Relaxed surfaces of CsBe6Si9P15 (C2/m)

Miller indices refer to the conventional cell with roughly a = 86.6 Å, b = 3.6 Å, c = 7.2 Å, beta = 92.4°. A slab's termination, or an adsorbate's site, needn't be the most stable one. Unless it was free, the lattice is the bulk crystal's, which may come from another functional.

A (100) slab (12 Be, 2 Cs, 30 P and 18 Si atoms), relaxed in r2SCAN+rVV10:
62
Lattice="3.5909 0 0 0 7.2833 0 0 0 56.5001" pbc="T T F"
Cs 0 2.754 8.314
P 0 6.396 8.317
Si 1.795 6.396 9.645
P 1.795 1.008 10.892
P 1.795 4.5 10.893
Si 0 0.918 12.267
Si 0 4.59 12.267
P 0 2.754 13.608
P 0 6.396 13.635
Be 1.795 2.754 14.808
Be 1.795 6.395 14.822
P 1.795 0.936 15.991
P 1.795 4.572 15.991
Si 0 0.935 17.36
Si 0 4.573 17.36
P 0 2.754 18.716
P 0 6.395 18.712
Be 1.795 2.753 19.909
Be 1.795 6.395 19.907
P 1.795 0.932 21.084
P 1.795 4.575 21.084
Si 0 0.932 22.453
Si 0 4.574 22.453
P 0 2.753 23.807
P 0 6.395 23.807
Be 1.795 2.753 25.001
Be 1.795 6.394 25.001
P 1.795 0.932 26.172
P 1.795 4.573 26.172
Si 0 0.932 27.546
Si 0 4.573 27.546
Si 0 2.753 28.954
Si 0 6.394 28.954
P 1.795 2.752 30.328
P 1.795 6.394 30.328
Be 1.795 0.931 31.499
Be 1.795 4.573 31.499
P 0 0.931 32.693
P 0 4.573 32.693
Si 0 2.752 34.047
Si 0 6.394 34.047
P 1.795 2.751 35.416
P 1.795 6.394 35.416
Be 1.795 0.931 36.593
Be 1.795 4.572 36.591
P 0 0.931 37.788
P 0 4.572 37.784
Si 0 2.753 39.14
Si 0 6.391 39.14
P 1.795 2.754 40.509
P 1.795 6.39 40.509
Be 1.795 0.93 41.678
Be 1.795 4.572 41.692
P 0 0.93 42.865
P 0 4.572 42.892
Si 0 2.735 44.233
Si 0 6.408 44.233
P 1.795 2.826 45.608
P 1.795 6.317 45.608
Si 1.795 0.93 46.855
P 0 0.93 48.183
Cs 0 4.571 48.186

A (911) slab (48 Be, 8 Cs, 120 P and 72 Si atoms), relaxed in r2SCAN+rVV10 with the first 93 atoms held:
248
Lattice="8.1204 0 0 -2.5984 45.6953 0 0 0 28.448" pbc="T T F"
Be 1.007 31.989 12.003
Si -1.466 41.591 11.996
Si 3.434 34.657 12.096
Be 0.962 44.258 12.089
Si 5.986 1.234 12.182
Be 0.294 3.895 12.274
P 5.861 37.548 12.269
P 0.168 40.046 12.302
Si 2.706 6.574 12.363
Cs 1.892 13.992 12.447
P 2.595 42.881 12.454
P 5.022 45.386 12.489
P 1.929 2.524 12.642
P 4.235 16.821 12.554
P 4.354 5.039 12.68
P 6.698 7.882 12.792
P 6.745 19.663 12.752
P 1.054 22.15 12.782
P 1.089 10.524 12.92
Si 5.951 15.399 12.946
P 3.479 24.988 12.934
Si 0.243 18.106 13.046
P 5.907 27.489 12.969
Be 2.685 20.767 13.144
P 0.213 30.325 13.121
Si 5.111 23.442 13.239
P 2.64 32.823 13.154
Be -0.581 26.111 13.333
Si 5.067 35.714 13.326
Si 1.846 28.78 13.427
Be -0.626 38.382 13.419
Be 4.273 31.45 13.521
Si 1.801 41.052 13.513
Si -1.42 34.118 13.614
Be 4.228 43.721 13.607
Si 1.135 0.695 13.701
Be 3.56 3.37 13.796
P 1.007 37.009 13.786
P 3.434 39.506 13.819
Si 6.002 6.031 13.894
Si 0.294 8.738 13.994
P 5.156 13.612 14.02
P -2.26 42.342 13.971
P 0.168 44.844 14.006
P -0.453 16.254 14.148
P 5.191 1.986 14.158
P 7.62 4.474 14.188
P 1.891 19.097 14.26
P 4.316 21.612 14.298
P 2.01 7.316 14.386
Cs 4.354 10.145 14.493
P -1.375 24.446 14.451
P 1.052 26.95 14.486
Si 3.539 17.562 14.577
P 3.479 29.786 14.639
Be 5.951 20.241 14.666
P 5.906 32.284 14.671
Si 0.26 22.902 14.758
Si 0.213 35.175 14.844
Be 2.685 25.574 14.852
Si 5.112 28.241 14.944
Be 2.64 37.843 14.937
Be -0.581 30.911 15.038
Si 5.067 40.513 15.031
Si 1.846 33.579 15.131
Be -0.626 43.18 15.124
Si 4.398 0.156 15.217
Be 6.826 2.817 15.309
P 4.273 36.47 15.304
P -1.42 38.968 15.336
Si 1.118 5.496 15.398
Cs 0.304 12.914 15.482
P 1.007 41.803 15.489
P 3.434 44.308 15.524
P 2.647 15.743 15.589
P 0.341 1.446 15.677
P 2.766 3.961 15.715
P 5.11 6.804 15.827
P 5.157 18.585 15.787
P -0.534 21.072 15.817
P -0.499 9.447 15.955
Si 4.363 14.321 15.981
P 1.891 23.91 15.969
P 4.319 26.411 16.004
Si 6.776 17.028 16.081
Be 1.097 19.689 16.179
P -1.375 29.247 16.156
P 1.052 31.745 16.189
Si 3.523 22.364 16.274
Be 5.951 25.033 16.368
Si 3.479 34.636 16.361
Si 0.258 27.702 16.462
Be 5.906 37.304 16.454
Cs 1.501 6.742 7.38
P 5.605 21.761 8.181
P -0.938 23.376 8.186
P 2.314 27.113 8.334
P 4.221 9.692 8.403
P 3.899 28.723 8.358
P -1.015 32.476 8.53
P 0.564 34.084 8.557
Si 1.712 38.729 8.841
Cs 3.461 15.362 8.975
Si 6.72 20.119 9.046
Be 0.817 22.541 8.965
Si 4.378 36.297 9.047
Be 5.656 27.901 9.139
P -0.592 38.496 9.056
Si -0.213 41.986 9.133
Si 3.355 25.412 9.156
Be -1.589 40.314 9.243
P 1.845 41.056 9.209
P 4.29 43.769 9.164
P 1.29 0.699 9.305
P 3.667 3.435 9.318
Si 0.041 30.783 9.333
P 2.875 10.996 9.447
P 5.831 18.109 9.437
Be 2.337 33.291 9.388
P 5.944 6.193 9.474
Be 3.259 45.496 9.525
Si 7.407 1.434 9.609
Si 4.565 7.942 9.649
P 0.122 8.935 9.609
P 0.581 20.619 9.724
P 2.676 23.337 9.687
Si 2.159 18.957 9.757
P 5.3 26.002 9.92
P -0.613 28.687 9.858
P 4.165 34.139 10.038
Be 2.275 4.565 10.098
Be 4.371 21.905 10.064
P 1.996 31.352 10.085
Si -1.323 24.337 10.189
Be 1.079 27.263 10.223
Si -1.676 36.789 10.203
Be 0.365 39.989 10.285
Si -0.804 16.758 10.43
Si 3.497 29.701 10.368
Be 5.83 32.682 10.401
Si 3.472 42.191 10.438
Si -0.006 35.157 10.492
P 2.974 37.659 10.499
Be -2.338 44.716 10.467
Si 2.766 1.832 10.593
Be 5.099 4.476 10.652
Si 7.477 7.247 10.756
P 5.04 40.562 10.753
Si 1.737 9.675 10.936
P 6.59 14.776 10.886
P -0.631 43.38 10.904
P 4.361 0.225 10.969
P 6.82 3.054 11.082
Cs 6.11 11.26 11.147
P 1.18 17.348 11.138
P 0.996 5.651 11.195
P 3.502 20.2 11.182
P 5.913 22.657 11.333
P 0.256 25.53 11.318
P 3.524 8.423 11.52
P 2.626 28.003 11.507
P 5.088 30.882 11.493
Si 5.117 18.671 11.568
Be -0.541 21.282 11.621
Si 1.857 23.986 11.739
P -0.677 33.362 11.667
Si 1.727 36.205 11.739
Be 4.28 26.643 11.839
Si -1.423 29.338 11.919
Be 4.225 38.891 11.864
Si 0.216 39.955 16.539
Be 2.688 30.4 16.594
Be 2.634 42.652 16.62
Si 5.187 33.088 16.719
Si 5.06 45.308 16.717
Be 1.919 2.341 16.846
P -0.53 35.931 16.791
Si 4.411 4.939 16.928
P 4.286 41.289 16.95
Si 6.91 7.634 16.982
P 1.825 38.409 16.964
P 3.578 0.938 17.126
P -1.466 43.757 17.139
P 5.964 3.313 17.218
P 6.109 15.189 17.217
P 3.238 12.857 17.305
P 0.396 17.855 17.282
P 0.49 6.22 17.395
P 2.68 20.557 17.365
P 5.159 23.356 17.486
P -0.577 25.911 17.553
Si 2.154 16.363 17.673
P 1.873 28.729 17.705
Be 4.397 19.179 17.777
Si 6.762 21.747 17.863
Be 1.13 24.575 17.992
Si 3.44 27.098 18.02
P 3.939 31.633 17.959
Si -1.203 34.137 17.967
Be 1.082 36.611 18.057
Si 3.415 39.592 18.091
Cs 2.614 8.983 18.196
Be -1.57 29.303 18.171
Be -2.288 42.027 18.235
Si 0.469 32.505 18.255
Si 0.104 44.951 18.273
Be 5.122 1.656 18.409
Si 7.416 4.605 18.356
P 1.699 14.206 18.383
P 2.748 35.154 18.419
P 4.918 37.942 18.373
P 1.617 43.297 18.541
Be -0.772 18.902 18.584
P -0.593 40.607 18.6
P 6.839 0.265 18.769
P 0.88 3.031 18.843
Si 2.102 22.168 18.856
Be 3.667 23.789 18.934
P 6.084 8.018 19.015
Si 4.879 15.832 18.994
P 3.49 17.555 18.976
P 3.809 5.541 19.051
P 5.882 20.12 19.091
Be 4.576 36.003 19.071
Si -1.247 38.511 19.125
P 0.099 22.899 19.154
P 5.071 28.237 19.244
Be 0.383 28.978 19.218
P 2.63 25.515 19.291
Si -0.995 27.306 19.323
Be 1.258 41.396 19.319
Si 3.565 43.882 19.307
P -0.616 30.795 19.401
Si 2.535 32.996 19.412
Be 0.566 1.082 19.506
Si 2.933 3.529 19.459
Si 3.397 13.317 19.622
Si 5.203 30.56 19.612
Si 5.994 5.934 19.767
P -1.772 35.209 19.901
P -0.192 36.816 19.927
Cs 7.083 11.547 20.02
P 3.013 40.569 20.101
P 4.6 42.176 20.125
P 2.297 0.198 20.277
P 3.902 1.788 20.301
P 2.876 11.519 20.615
P 5.027 14.457 20.595

A (712) slab (60 Be, 10 Cs, 150 P and 90 Si atoms), relaxed in r2SCAN+rVV10 with the first 113 atoms held:
310
Lattice="10.2286 0 0 -2.6931 44.2562 0 0 0 28.8184" pbc="T T F"
P 5.907 16.844 12.223
P 2.024 33.298 12.193
P 7.138 33.298 12.193
P 3.385 6.18 12.319
P 8.499 6.177 12.318
Cs 0.791 17.008 12.261
P -0.563 22.806 12.264
P 4.683 22.776 12.39
Si -1.83 39.881 12.441
Si 3.285 39.881 12.441
Si 2.1 12.743 12.574
Si 7.191 12.748 12.552
Si 0.762 29.38 12.576
Si 5.879 29.38 12.578
Si 4.681 2.245 12.699
Si 9.796 2.245 12.699
P -0.533 35.948 12.822
P 4.581 35.948 12.822
P 0.826 8.828 12.945
P 5.944 8.828 12.949
P 7.174 25.434 12.954
P 2.06 25.461 12.961
P 0.728 42.588 13.084
P 5.842 42.588 13.084
Si 4.646 15.26 13.16
Be -1.794 31.86 13.166
Be 3.321 31.858 13.165
Be 2.124 4.722 13.287
Be 7.239 4.72 13.286
Si 0.799 21.32 13.292
P 2.024 38.248 13.368
P 7.138 38.248 13.368
P 3.385 11.119 13.491
P 8.499 11.146 13.498
P -0.499 27.753 13.503
P 4.619 27.752 13.506
P 0.864 0.632 13.63
P 5.978 0.633 13.63
Si 0.764 34.335 13.753
Si 5.878 34.335 13.753
Si -0.434 7.2 13.874
Si 4.683 7.2 13.876
Si 3.345 23.837 13.877
Si 8.482 23.832 13.9
Si -0.533 40.956 14.011
Si 4.581 40.956 14.01
P 0.762 13.804 14.062
P 2.06 30.4 14.133
P 7.174 30.403 14.134
P 6.008 13.774 14.188
Cs 4.653 19.572 14.191
P -0.462 19.736 14.229
P 3.42 3.282 14.259
P 8.535 3.282 14.259
Be -1.794 36.814 14.341
Be 3.321 36.814 14.342
Be 2.124 9.67 14.461
Be 7.239 9.684 14.464
Be 0.799 26.32 14.479
Be 5.914 26.306 14.475
Be 2.024 43.432 14.598
Be 7.138 43.432 14.598
P 3.386 16.253 14.71
Cs 8.499 16.418 14.748
P -0.497 32.708 14.681
P 4.617 32.708 14.68
P 0.864 5.59 14.807
P 5.978 5.586 14.806
P 7.144 22.216 14.752
P 2.162 22.185 14.878
Si 0.763 39.29 14.929
Si 5.878 39.29 14.929
Si 4.67 12.158 15.04
Si -0.421 12.153 15.062
Si 3.358 28.789 15.066
Si 8.469 28.79 15.063
Si 2.16 1.654 15.186
Si 7.275 1.654 15.187
P 2.06 35.358 15.31
P 7.174 35.357 15.31
P 3.423 8.237 15.437
P 8.533 8.238 15.433
P 4.653 24.843 15.442
P -0.461 24.871 15.449
Si 2.124 14.67 15.648
P -1.794 41.998 15.572
P 3.321 41.998 15.572
Be 0.799 31.267 15.653
Be 5.914 31.269 15.653
Be 4.717 4.13 15.774
Be 9.832 4.132 15.775
Si 8.507 20.729 15.78
P -0.497 37.658 15.856
P 4.617 37.658 15.856
P 0.864 10.528 15.979
P 5.978 10.556 15.985
P 2.098 27.161 15.994
P 7.208 27.162 15.99
P 3.457 0.042 16.118
P 8.571 0.042 16.118
Si -1.758 33.745 16.241
Si 3.356 33.745 16.241
Si 2.161 6.609 16.364
Si 7.273 6.61 16.361
Si 0.824 23.246 16.365
Si 5.961 23.241 16.388
P 8.469 13.214 16.549
Si 2.06 40.365 16.498
Si 7.174 40.365 16.498
P -0.461 29.809 16.621
P 4.653 29.813 16.622
P 3.487 13.184 16.676
Cs 2.132 18.981 16.679
Cs 3.35 15.627 7.753
P 3.625 12.238 8.342
Cs 0.771 20.597 8.38
P 2.319 39.859 8.436
P 7.319 39.93 8.545
P 8.007 12.852 8.636
P 0.055 29.675 8.554
Si 3.822 41.708 8.632
P 0.261 2.487 8.679
P 5.368 2.461 8.688
P 5.192 29.407 8.667
Si 9.513 7.769 8.822
Si 3.457 25.007 8.834
Be 2.578 33.079 8.849
Be 2.891 5.899 8.926
Be 8.155 5.975 8.89
Si 4.986 23.269 8.97
P 6.682 31.059 9.01
P 6.402 14.371 9.059
P -0.067 15.366 9.065
Si 5.143 35.978 9.057
Si 4.314 7.565 9.204
P 4.499 21.175 9.191
P 1.769 31.124 9.175
Si 1.09 34.657 9.238
P 3.722 3.974 9.282
P 8.848 3.998 9.285
Si 7.661 25.906 9.306
Si -1.384 41.328 9.318
P 8.652 16.718 9.45
Be 3.081 38.177 9.542
Be 5.974 27.619 9.617
P -0.821 33.76 9.616
Be 2.49 11.152 9.65
P 7.114 23.674 9.675
P 4.508 33.814 9.67
Be -2.193 38.296 9.699
Be 4.818 0.721 9.847
Be 9.887 0.768 9.805
P 1.023 6.61 9.831
P 6.244 6.651 9.813
Be 7.504 11.09 9.765
P 1.919 23.53 9.768
Be 0.531 27.961 9.751
Si 5.531 40.588 9.843
Si 0.716 40.408 9.862
Si 4.69 13.081 10.002
Si -1.747 30.078 10.021
Si 3.469 29.905 10.106
Si 1.983 2.849 10.219
Si 7.098 2.867 10.193
Si -0.656 13.448 10.195
P 7.068 36.456 10.197
P 8.604 9.323 10.323
P -0.534 26.149 10.317
P 1.969 36.457 10.313
P 3.434 9.299 10.409
P 3.148 43.141 10.406
P 4.634 26.125 10.48
P -2.005 43.161 10.457
Be 5.883 32.343 10.627
Be 0.755 32.432 10.66
Be 4.668 5.311 10.794
Be 9.816 5.28 10.835
Si 7.161 15.616 10.839
Si 3.177 21.985 10.844
P 0.816 11.794 10.917
P -0.513 38.772 10.913
P 4.589 38.801 10.906
P 5.955 11.587 11.086
P 2.129 28.323 11.057
P 7.305 28.384 11.081
P 3.255 1.188 11.157
P 8.36 1.201 11.161
Cs 7.337 20.192 11.311
Si -1.838 34.913 11.253
Si 3.327 34.895 11.3
Si 2.096 7.786 11.416
Si 7.287 7.854 11.412
Si 0.722 24.493 11.382
Si 5.842 24.48 11.421
P 3.371 14.327 11.499
Si 6.922 41.531 11.456
Si 1.91 41.592 11.463
P 2.023 20.304 11.736
P -0.529 31.047 11.69
P 4.587 31.024 11.708
P 0.841 3.884 11.847
P 5.95 3.913 11.823
Be 5.864 37.378 11.846
Be -0.441 10.284 11.919
Be 0.758 37.345 11.877
Be 4.645 10.198 11.999
P 8.598 14.348 11.977
Be 3.343 26.884 12.019
Be 8.471 26.903 12.017
Be -0.619 43.946 12.095
Be 4.468 43.932 12.056
P 0.914 2.708 16.766
P 6.033 2.711 16.772
Be -0.425 9.103 16.919
Be 4.682 9.107 16.908
Be 8.527 25.769 16.919
Be 0.833 36.283 16.855
Be 5.951 36.304 16.867
P 7.311 19.195 16.955
P 4.561 21.664 17.016
Be 3.355 25.695 16.972
P 2.062 32.085 17.128
P 7.194 32.082 17.109
Be -0.559 42.89 17.054
Be 4.563 42.88 17.062
P 0.905 15.692 17.203
P 3.463 4.938 17.257
P 8.6 4.956 17.261
P -0.434 21.672 17.428
Si 2.199 11.516 17.546
Si 7.307 11.516 17.523
Si 5.932 28.202 17.508
Si -1.693 38.669 17.455
Si 3.464 38.676 17.469
Cs 5.814 15.79 17.62
Si 0.785 28.204 17.551
Si 4.759 1.105 17.714
Si 9.875 1.102 17.709
P 5.869 7.65 17.831
P 7.22 24.401 17.816
P -0.336 34.782 17.781
P 4.74 34.801 17.767
P 0.795 7.681 17.879
P 2.134 24.209 18.01
P 0.678 41.434 17.96
P 5.804 41.428 17.975
Si -0.255 14.017 18.094
Be 3.351 30.681 18.141
Si 5.992 20.456 18.219
Be -1.73 30.739 18.187
Be 2.19 3.545 18.337
Be 7.358 3.513 18.321
P 8.529 9.881 18.462
P 4.584 26.637 18.494
P 2.186 37.075 18.507
P 7.269 37.131 18.497
P 3.473 9.895 18.59
P -0.475 26.625 18.589
Si 6.049 33.174 18.71
P -1.815 43.69 18.676
P 3.306 43.696 18.673
Si 3.663 22.657 18.793
Si 0.829 33.048 18.796
Si 4.659 6.006 18.869
Si 9.842 5.998 18.867
Si 8.483 22.931 18.929
Be 2.41 8.121 19.132
P 7.134 29.243 19.149
Be 3.202 35.18 19.139
Be -1.917 35.311 19.052
Si -0.536 39.844 19.065
Si 4.729 39.759 19.071
P 1.006 12.473 19.165
Be 0.451 24.795 19.24
P 1.798 29.352 19.19
P 3.48 1.992 19.299
P 8.613 1.98 19.308
Be 7.164 8.427 19.316
P 6.043 12.343 19.268
Be 6.047 25.234 19.374
Be 1.935 42.266 19.443
Si 3.709 28.446 19.548
Be 7.091 42.211 19.451
Si 5.488 10.122 19.628
P 4.461 19.363 19.565
Si 7.756 27.016 19.6
P 4.347 31.97 19.635
Si 1.538 38.92 19.641
Si 0.182 44.144 19.602
Si 5.301 44.128 19.629
P 6.532 4.995 19.746
P 8.66 14.835 19.746
P -0.937 32.016 19.811
P 1.346 4.901 19.869
P 3.002 20.774 19.941
Si 8.171 12.741 19.97
P 6.756 21.743 19.952
Be 5.195 30.012 19.961
Si 6.6 38.714 20.044
Si -0.529 11.003 20.106
P 7.958 6.585 20.158
P 7.733 33.629 20.179
P 2.919 6.454 20.304
P 5.238 23.346 20.308
P 2.649 33.447 20.267
P 2.95 40.428 20.352
P -2.19 40.431 20.462
Cs 2.16 15.365 20.585
P -0.682 23.761 20.595
Cs -0.478 20.237 20.969

A (712) slab (60 Be, 10 Cs, 150 P and 90 Si atoms), relaxed in r2SCAN+rVV10 with the first 113 atoms held:
310
Lattice="10.2286 0 0 -2.6931 44.2562 0 0 0 28.8184" pbc="T T F"
P 5.907 16.844 12.223
P 2.024 33.298 12.193
P 7.138 33.298 12.193
P 3.385 6.18 12.319
P 8.499 6.177 12.318
Cs 0.791 17.008 12.261
P -0.563 22.806 12.264
P 4.683 22.776 12.39
Si -1.83 39.881 12.441
Si 3.285 39.881 12.441
Si 2.1 12.743 12.574
Si 7.191 12.748 12.552
Si 0.762 29.38 12.576
Si 5.879 29.38 12.578
Si 4.681 2.245 12.699
Si 9.796 2.245 12.699
P -0.533 35.948 12.822
P 4.581 35.948 12.822
P 0.826 8.828 12.945
P 5.944 8.828 12.949
P 7.174 25.434 12.954
P 2.06 25.461 12.961
P 0.728 42.588 13.084
P 5.842 42.588 13.084
Si 4.646 15.26 13.16
Be -1.794 31.86 13.166
Be 3.321 31.858 13.165
Be 2.124 4.722 13.287
Be 7.239 4.72 13.286
Si 0.799 21.32 13.292
P 2.024 38.248 13.368
P 7.138 38.248 13.368
P 3.385 11.119 13.491
P 8.499 11.146 13.498
P -0.499 27.753 13.503
P 4.619 27.752 13.506
P 0.864 0.632 13.63
P 5.978 0.633 13.63
Si 0.764 34.335 13.753
Si 5.878 34.335 13.753
Si -0.434 7.2 13.874
Si 4.683 7.2 13.876
Si 3.345 23.837 13.877
Si 8.482 23.832 13.9
Si -0.533 40.956 14.011
Si 4.581 40.956 14.01
P 0.762 13.804 14.062
P 2.06 30.4 14.133
P 7.174 30.403 14.134
P 6.008 13.774 14.188
Cs 4.653 19.572 14.191
P -0.462 19.736 14.229
P 3.42 3.282 14.259
P 8.535 3.282 14.259
Be -1.794 36.814 14.341
Be 3.321 36.814 14.342
Be 2.124 9.67 14.461
Be 7.239 9.684 14.464
Be 0.799 26.32 14.479
Be 5.914 26.306 14.475
Be 2.024 43.432 14.598
Be 7.138 43.432 14.598
P 3.386 16.253 14.71
Cs 8.499 16.418 14.748
P -0.497 32.708 14.681
P 4.617 32.708 14.68
P 0.864 5.59 14.807
P 5.978 5.586 14.806
P 7.144 22.216 14.752
P 2.162 22.185 14.878
Si 0.763 39.29 14.929
Si 5.878 39.29 14.929
Si 4.67 12.158 15.04
Si -0.421 12.153 15.062
Si 3.358 28.789 15.066
Si 8.469 28.79 15.063
Si 2.16 1.654 15.186
Si 7.275 1.654 15.187
P 2.06 35.358 15.31
P 7.174 35.357 15.31
P 3.423 8.237 15.437
P 8.533 8.238 15.433
P 4.653 24.843 15.442
P -0.461 24.871 15.449
Si 2.124 14.67 15.648
P -1.794 41.998 15.572
P 3.321 41.998 15.572
Be 0.799 31.267 15.653
Be 5.914 31.269 15.653
Be 4.717 4.13 15.774
Be 9.832 4.132 15.775
Si 8.507 20.729 15.78
P -0.497 37.658 15.856
P 4.617 37.658 15.856
P 0.864 10.528 15.979
P 5.978 10.556 15.985
P 2.098 27.161 15.994
P 7.208 27.162 15.99
P 3.457 0.042 16.118
P 8.571 0.042 16.118
Si -1.758 33.745 16.241
Si 3.356 33.745 16.241
Si 2.161 6.609 16.364
Si 7.273 6.61 16.361
Si 0.824 23.246 16.365
Si 5.961 23.241 16.388
P 8.469 13.214 16.549
Si 2.06 40.365 16.498
Si 7.174 40.365 16.498
P -0.461 29.809 16.621
P 4.653 29.813 16.622
P 3.487 13.184 16.676
Cs 2.132 18.981 16.679
Cs 3.378 15.718 7.849
P 3.582 12.28 8.36
Cs 0.72 20.589 8.411
P 2.319 39.858 8.44
P 7.32 39.93 8.543
P 8.007 12.84 8.639
P 0.055 29.675 8.554
Si 3.821 41.704 8.64
P 0.261 2.484 8.678
P 5.369 2.458 8.688
P 5.192 29.407 8.667
Si 3.457 25.003 8.834
Be 2.578 33.078 8.849
Be 2.898 5.897 8.923
Be 8.142 5.964 8.89
Si 9.503 7.749 8.854
Si 4.985 23.265 8.971
P 6.682 31.059 9.01
P 6.4 14.367 9.062
P -0.029 15.407 9.101
Si 5.142 35.979 9.058
Si 4.314 7.57 9.194
P 4.497 21.171 9.192
P 1.769 31.124 9.175
Si 1.09 34.657 9.238
P 3.723 3.972 9.281
P 8.846 3.993 9.284
Si 7.661 25.903 9.306
Si -1.381 41.336 9.304
P 8.677 16.76 9.492
Be 3.084 38.175 9.542
Be 5.974 27.618 9.617
P -0.821 33.76 9.616
Be 2.483 11.151 9.662
P 7.114 23.671 9.676
P 4.508 33.814 9.67
Be -2.193 38.297 9.7
Be 4.817 0.719 9.848
Be 9.889 0.765 9.807
P 1.031 6.61 9.831
P 6.24 6.649 9.815
Be 7.505 11.092 9.77
P 1.917 23.527 9.767
Be 0.53 27.96 9.751
Si 5.536 40.586 9.844
Si 0.712 40.409 9.861
Si 4.695 13.093 10.014
Si -1.748 30.077 10.021
Si 3.469 29.905 10.106
Si 1.983 2.848 10.217
Si 7.097 2.863 10.195
Si -0.653 13.468 10.177
P 7.068 36.457 10.197
P 8.604 9.321 10.331
P -0.534 26.148 10.317
P 1.969 36.457 10.314
P 3.436 9.299 10.408
P 3.147 43.14 10.408
P 4.634 26.123 10.48
P -2.004 43.161 10.457
Be 5.883 32.343 10.627
Be 0.755 32.433 10.66
Be 4.667 5.31 10.795
Be 9.81 5.282 10.83
Si 7.168 15.627 10.828
Si 3.177 21.983 10.844
P 0.809 11.802 10.917
P -0.513 38.772 10.913
P 4.59 38.801 10.907
P 5.952 11.58 11.087
P 2.129 28.323 11.057
P 7.305 28.383 11.081
P 3.254 1.188 11.158
P 8.361 1.199 11.162
Cs 7.338 20.179 11.311
Si -1.838 34.913 11.253
Si 3.327 34.895 11.3
Si 2.099 7.789 11.418
Si 7.283 7.851 11.415
Si 0.723 24.492 11.381
Si 5.842 24.479 11.421
P 3.37 14.329 11.503
Si 6.925 41.531 11.456
Si 1.908 41.591 11.463
P 2.026 20.303 11.74
P -0.529 31.047 11.691
P 4.587 31.024 11.708
P 0.841 3.887 11.844
P 5.95 3.912 11.823
Be 5.865 37.378 11.846
Be -0.439 10.288 11.922
Be 0.757 37.345 11.877
Be 4.643 10.196 12
P 8.595 14.347 11.97
Be 3.343 26.884 12.018
Be 8.471 26.903 12.017
Be -0.62 43.945 12.094
Be 4.468 43.931 12.057
P 0.914 2.709 16.767
P 6.033 2.711 16.773
Be -0.425 9.103 16.92
Be 4.682 9.107 16.908
Be 8.525 25.768 16.918
Be 0.833 36.283 16.855
Be 5.95 36.303 16.866
P 7.322 19.202 16.981
P 4.561 21.667 17.024
Be 3.357 25.694 16.97
P 2.062 32.084 17.128
P 7.193 32.083 17.109
Be -0.559 42.889 17.053
Be 4.564 42.88 17.062
P 0.904 15.693 17.203
P 3.463 4.939 17.257
P 8.6 4.956 17.26
P -0.438 21.669 17.414
Si 2.198 11.517 17.546
Si 7.307 11.518 17.523
Si 5.932 28.203 17.505
Si -1.692 38.668 17.455
Si 3.465 38.676 17.469
Cs 5.816 15.804 17.608
Si 0.783 28.198 17.556
Si 4.759 1.106 17.715
Si 9.874 1.102 17.71
P 5.869 7.649 17.831
P 7.228 24.404 17.827
P -0.336 34.782 17.781
P 4.74 34.802 17.767
P 0.795 7.68 17.878
P 2.138 24.211 18.006
P 0.678 41.435 17.961
P 5.804 41.428 17.975
Si -0.254 14.02 18.096
Be 3.35 30.679 18.142
Si 5.977 20.452 18.241
Be -1.729 30.741 18.185
Be 2.188 3.549 18.338
Be 7.358 3.516 18.322
P 8.528 9.883 18.463
P 4.585 26.641 18.493
P 2.186 37.076 18.508
P 7.269 37.131 18.497
P 3.472 9.896 18.589
P -0.498 26.625 18.593
Si 6.048 33.175 18.711
P -1.814 43.691 18.675
P 3.307 43.697 18.673
Si 3.646 22.641 18.81
Si 0.829 33.048 18.796
Si 4.657 6.007 18.872
Si 9.845 5.995 18.867
Si 8.484 22.904 18.926
Be 2.411 8.12 19.132
P 7.127 29.252 19.146
Be 3.202 35.181 19.139
Be -1.917 35.31 19.053
Si -0.535 39.844 19.064
Si 4.728 39.76 19.073
P 1.005 12.474 19.165
Be 0.447 24.787 19.229
P 1.797 29.35 19.193
P 3.48 1.994 19.299
P 8.614 1.982 19.309
Be 7.16 8.431 19.316
P 6.041 12.349 19.266
Be 6.027 25.223 19.368
Be 1.936 42.268 19.443
P 4.423 19.325 19.519
Be 7.09 42.214 19.45
Si 5.486 10.128 19.628
Si 7.745 27.041 19.624
Si 3.708 28.445 19.552
P 4.345 31.972 19.635
Si 1.538 38.918 19.645
Si 0.183 44.146 19.602
Si 5.302 44.13 19.628
P 8.664 14.845 19.746
P 6.53 4.993 19.752
P -0.937 32.016 19.81
P 1.345 4.898 19.877
P 2.946 20.733 19.9
Si 8.169 12.751 19.969
P 6.745 21.757 19.967
Be 5.191 30.015 19.963
Si 6.601 38.715 20.041
Si -0.535 11.011 20.106
P 7.956 6.586 20.15
P 7.733 33.629 20.179
P 2.919 6.455 20.305
P 5.221 23.363 20.308
P 2.648 33.448 20.267
P 2.949 40.429 20.355
Cs 2.275 15.343 20.538
P -2.191 40.431 20.459
Cs -0.601 19.909 20.607
P -0.535 23.588 20.564
